Relaxed surfaces of AgLiFe2Te4 (I-4)

Miller indices refer to the conventional cell with roughly a = 6.2 Å, c = 12.0 Å. A slab's termination, or an adsorbate's site, needn't be the most stable one. Unless it was free, the lattice is the bulk crystal's, which may come from another functional.

A (001) slab (3 Ag, 6 Fe, 3 Li and 12 Te atoms, net moment 1.3 μB), relaxed in r2SCAN+rVV10 with the first 12 atoms held:
24
Lattice="6.2807 0 0 0 6.2807 0 0 0 30.453" pbc="T T F"
Te 1.397 1.557 11.59
Te 4.884 4.723 11.59
Li 3.14 0 13.031
Fe 0 3.14 13.031
Te 4.698 1.743 14.472
Te 1.583 4.537 14.472
Ag 0 0 15.947
Fe 3.14 3.14 15.947
Te 1.743 1.583 17.422
Te 4.537 4.698 17.422
Fe 3.14 0 18.863
Li 0 3.14 18.863
Te 4.696 1.322 8.457
Te 1.584 4.958 8.457
Li 0 3.14 9.769
Fe 0 0 9.997
Fe 3.14 0 10.031
Ag 3.14 3.14 9.983
Te 4.684 1.338 20.353
Te 1.596 4.942 20.353
Fe 0 0 21.837
Ag 3.14 3.14 21.857
Te 0.924 2.081 23.216
Te 5.357 4.199 23.216

A (001) slab (6 Ag, 12 Fe, 6 Li and 24 Te atoms), relaxed in r2SCAN+rVV10 with the first 28 atoms held:
48
Lattice="6.2807 0 0 0 12.5613 0 0 0 31.8941" pbc="T T F"
Te 4.723 1.397 11.59
Te 1.557 4.884 11.59
Te 4.723 7.678 11.59
Te 1.557 11.164 11.59
Fe 3.14 0 13.031
Li 0 3.14 13.031
Fe 3.14 6.281 13.031
Li 0 9.421 13.031
Te 1.743 1.583 14.472
Te 4.537 4.698 14.472
Te 1.743 7.864 14.472
Te 4.537 10.978 14.472
Ag 0 0 15.947
Fe 3.14 3.14 15.947
Ag 0 6.281 15.947
Fe 3.14 9.421 15.947
Te 4.698 1.743 17.422
Te 1.583 4.537 17.422
Te 4.698 8.024 17.422
Te 1.583 10.818 17.422
Li 3.14 0 18.863
Fe 0 3.14 18.863
Li 3.14 6.281 18.863
Fe 0 9.421 18.863
Te 1.397 1.557 20.304
Te 4.884 4.723 20.304
Te 1.397 7.838 20.304
Te 4.884 11.004 20.304
Te 1.319 1.562 8.452
Te 4.947 4.725 8.545
Te 0.945 8.257 8.704
Te 5.306 10.595 8.701
Li 3.195 12.439 9.747
Fe 0.037 3.168 10.003
Ag 3.114 3.157 9.971
Fe 6.255 6.315 10.046
Ag 3.125 9.369 10.034
Fe 0.011 12.53 10.001
Fe 3.13 0.012 21.847
Fe 0.002 0.026 21.875
Ag 3.075 3.23 21.854
Fe 0.001 6.248 21.856
Ag 3.156 9.383 21.92
Li 6.2 9.297 22.171
Te 1.931 5.357 23.218
Te 4.701 1.396 23.275
Te 4.383 7.246 23.256
Te 1.574 11.246 23.407

A (114) slab (5 Ag, 10 Fe, 5 Li and 20 Te atoms), relaxed in r2SCAN+rVV10 with the first 16 atoms held:
40
Lattice="8.8822 0 0 4.4411 10.6254 0 0 0 25.5304" pbc="T T F"
Fe 4.441 6.401 10.932
Ag 8.882 6.401 10.932
Te 8.995 9.176 10.874
Te 4.328 8.956 11.018
Te 2.089 1.974 12.075
Te 6.793 1.784 12.199
Li 6.662 9.857 12.151
Fe 11.103 9.857 12.151
Te 4.554 5.464 13.311
Ag 4.441 2.688 13.37
Fe 8.882 2.688 13.37
Te 8.769 5.244 13.456
Te 10.971 8.886 14.512
Fe 6.662 6.145 14.588
Li 11.103 6.145 14.588
Te 6.793 8.697 14.636
Te 10.907 9.714 7.052
Te 6.784 9.133 7.336
Te 9.057 2.362 8.319
Ag 4.417 10.242 8.395
Fe 8.859 10.16 8.412
Te 4.292 2.069 8.574
Li 11.085 8.134 9.162
Li 6.734 2.823 9.565
Fe 2.188 2.936 9.628
Te 6.49 5.709 9.585
Fe 6.662 8.243 9.664
Te 2.367 5.485 9.781
Fe 2.269 2.782 15.066
Li 6.556 2.98 15.255
Te 8.971 1.624 15.716
Ag 4.473 9.401 15.905
Fe 8.926 9.538 15.862
Te 4.291 1.485 15.986
Fe 4.338 6.505 16.429
Ag 8.955 6.403 16.606
Te 2.403 4.745 16.804
Te 6.477 5.181 16.968
Te 9.654 8.598 18.122
Te 3.613 8.164 18.218
